Relaxed point defects in HoWO4Cl (C2/m)

Each is one defect in a periodic cell, named by the atoms that it adds and removes. Nearby atoms may have rearranged, and its site needn't be the most stable one. Unless it was free, the lattice is the bulk crystal's, which may come from another functional.

F in place of one O atom (Cl8FHo8O31W8, charge +1), loosely relaxed in r2SCAN:
56
Lattice="2.0547 -7.2088 -6.5072 2.0547 7.2088 -6.5072 10.2242 0 -0.0178" pbc="T T T"
Ho 6.281 -0.116 -12.256
O 8.436 -0.039 -11.777
Cl 3.803 1.089 -11.449
W 10.137 0.034 -11.274
O 6.215 -0.126 -10.024
O 4.971 3.492 -9.662
O 4.95 -3.739 -9.531
O 10.236 0.08 -9.526
W 6.327 -0.077 -8.265
W 11.416 3.616 -8.269
W 11.434 -3.618 -8.217
Cl 7.71 -3.637 -8.112
Cl 2.646 -0.207 -8.064
Cl 7.71 3.598 -8.088
O 8.03 -0.038 -7.787
O 2.907 3.599 -7.781
O 5.442 -5.909 -7.563
O 10.448 -4.963 -7.582
O 10.496 -2.229 -7.581
O 5.438 1.333 -7.619
O 10.541 2.214 -7.573
O 5.418 -1.437 -7.497
O 10.498 4.989 -7.53
O 5.384 5.76 -7.483
O 2.827 -3.819 -7.411
Ho 5.161 -3.65 -7.279
Ho 5.109 3.514 -7.286
Ho 10.241 0.01 -7.248
Ho 9.122 -3.523 -5.804
Ho 4.076 -0.113 -5.766
Ho 9.205 3.653 -5.802
O 3.853 2.184 -5.554
O 8.902 -5.773 -5.523
F 4.222 -4.98 -5.486
O 8.922 -1.302 -5.514
O 8.862 1.448 -5.52
O 3.724 -2.37 -5.445
O 3.684 4.974 -5.407
O 9.105 5.914 -5.448
O 6.293 0.041 -5.286
O 11.414 3.549 -5.344
O 11.293 -3.246 -5.202
Cl 6.6 -3.422 -5.006
Cl 11.707 0.142 -4.988
Cl 6.605 3.747 -5.001
W 2.718 -3.745 -4.88
W 7.995 0.058 -4.793
W 2.873 3.501 -4.789
O 9.219 -3.597 -3.511
O 4.131 -0.133 -3.504
O 9.425 3.604 -3.466
O 8.117 0.062 -3.031
W 4.253 -0.105 -1.754
Cl 0.534 -0.134 -1.382
O 5.958 -0.088 -1.263
Ho 8.123 0.015 -0.812

F in place of one O atom (Cl8FHo8O31W8, charge -1), relaxed in r2SCAN:
56
Lattice="2.0547 -7.2088 -6.5072 2.0547 7.2088 -6.5072 10.2242 0 -0.0178" pbc="T T T"
Ho 6.147 -0.068 -12.288
O 8.37 0.038 -11.797
Cl 13.77 0.037 -11.511
W 10.063 0.045 -11.289
O 6.206 -0.011 -10.02
O 5.045 -3.631 -9.514
O 10.161 0.085 -9.533
O 5.039 3.612 -9.372
W 11.411 -3.587 -8.262
W 6.312 -0.006 -8.263
W 11.401 3.626 -8.22
Cl 2.618 -0.031 -8.055
Cl 7.738 -3.518 -8.03
Cl 7.727 3.663 -8.008
O 2.898 -3.617 -7.841
O 8.017 0.007 -7.769
O 2.867 3.576 -7.675
O 10.542 -2.174 -7.563
O 5.428 -1.394 -7.554
O 10.522 -4.972 -7.539
O 5.423 1.366 -7.524
O 10.481 2.242 -7.543
O 10.515 5.015 -7.493
O 5.376 5.846 -7.428
Ho 10.217 0.022 -7.258
Ho 5.065 -3.648 -7.18
Ho 5.094 3.591 -7.191
F 4.195 -5.172 -5.839
Ho 9.172 -3.566 -5.777
Ho 4.1 -0.076 -5.788
Ho 9.196 3.643 -5.763
O 3.854 -2.29 -5.593
O 8.905 -5.797 -5.526
O 8.953 -1.326 -5.51
O 8.847 1.433 -5.51
O 3.84 2.175 -5.46
O 3.774 4.923 -5.443
O 8.912 5.853 -5.445
O 11.295 -3.533 -5.268
O 6.308 -0.003 -5.267
O 11.395 3.595 -5.265
Cl 11.678 0.312 -5.026
Cl 6.62 -3.537 -4.934
Cl 6.585 3.645 -4.934
W 8.01 0.026 -4.784
W 2.878 3.532 -4.753
W 2.608 -3.061 -4.504
O 9.25 -3.563 -3.465
O 4.195 -0.288 -3.535
O 9.212 3.609 -3.51
O 8.14 0.038 -3.03
W 4.316 -0.109 -1.785
Cl 0.581 -0.028 -1.554
O 6.018 -0.086 -1.264
O 3.553 1.407 -1.319
Ho 8.196 0.033 -0.743
